Relaxed point defects in KLiCd3O4 (Cm)

Each is one defect in a periodic cell, named by the atoms that it adds and removes. Nearby atoms may have rearranged, and its site needn't be the most stable one. Unless it was free, the lattice is the bulk crystal's, which may come from another functional.

One Cd vacancy (Cd23K8Li8O32, net moment 2 μB), relaxed in r2SCAN:
71
Lattice="-5.829 -7.2172 6.3532 0 -14.4344 0 11.8198 14.4344 -0.0159" pbc="T T T"
K 5.904 -1.781 0.03
K 5.904 1.781 0.03
O 4.009 0 0.953
O 4.166 -7.217 1.205
O 4.166 -3.613 1.222
O 10.08 -1.805 1.211
O 10.08 1.805 1.211
O 4.166 3.613 1.222
O 10.088 5.419 1.243
O 10.088 9.016 1.243
Cd 8.786 -3.624 1.622
Cd 8.779 0 1.641
Cd 8.786 3.624 1.622
Cd 8.801 7.217 1.623
Cd 2.855 -9.034 1.65
Cd 2.855 -5.4 1.65
Cd 2.887 -1.81 1.651
Cd 2.887 1.81 1.651
Cd -0.566 -12.628 3.028
Cd -0.542 -9.013 3.039
Cd 5.354 -7.217 3.006
Cd -0.542 -5.421 3.039
Cd 5.339 -3.591 3.027
Cd -0.566 -1.806 3.028
Cd 5.339 3.591 3.027
O 1.668 -9.012 3.422
O 1.668 -5.422 3.422
O 7.567 -3.604 3.371
O 1.646 -1.805 3.381
O 1.646 1.805 3.381
O 7.567 3.604 3.371
O 7.6 7.217 3.412
O 7.775 0 3.503
Li 7.201 -5.393 4.122
Li 7.128 -1.738 4.101
Li 1.305 0 4.134
Li 7.128 1.738 4.101
Li 7.201 5.393 4.122
Li 1.301 -10.826 4.152
Li 1.31 -7.217 4.169
Li 1.301 -3.608 4.152
O -0.717 -14.434 4.298
O -0.729 -10.826 4.295
O -0.745 -7.217 4.305
O 5.177 -5.436 4.258
O -0.729 -3.609 4.295
O 5.177 5.436 4.258
O 5.195 -1.916 4.359
O 5.195 1.916 4.359
Cd -2.694 -10.847 5.204
Cd 3.242 -9.036 5.242
Cd -2.723 -7.217 5.227
Cd 3.242 -5.398 5.242
Cd -2.694 -3.587 5.204
Cd 3.252 -1.785 5.185
Cd 3.252 1.785 5.185
Cd -2.635 -14.434 5.31
O -3.759 -16.236 5.935
O -3.759 -12.632 5.935
O 2.158 -10.842 5.907
O -3.781 -9.045 5.906
O 2.169 -7.217 5.942
O -3.781 -5.389 5.906
O 2.158 -3.593 5.907
O 2.156 0 5.908
K 5.932 0 6.122
K 0.094 -12.608 6.315
K 5.98 -7.217 6.312
K 5.994 -3.595 6.331
K 0.094 -1.826 6.315
K 5.994 3.595 6.331
